Relaxed crystal structures

Ni2Ga2Ge (P-3m1), relaxed in PBEsol:
{"group": "P-3m1", "cell": {"a": 4.012, "c": 4.892}, "sites": [["Ni", "2d", "1/3", "2/3", 0.1426], ["Ga", "2d", "1/3", "2/3", 0.6356], ["Ge", "1a", 0, 0, 0]]}

KNi2Ge2 (I4/mmm), relaxed in r2SCAN:
{"group": "I4/mmm", "cell": {"a": 3.898, "c": 13.331}, "sites": [["K", "2a", 0, 0, 0], ["Ni", "4d", 0, 0.5, 0.25], ["Ge", "4e", 0, 0, 0.3441]]}
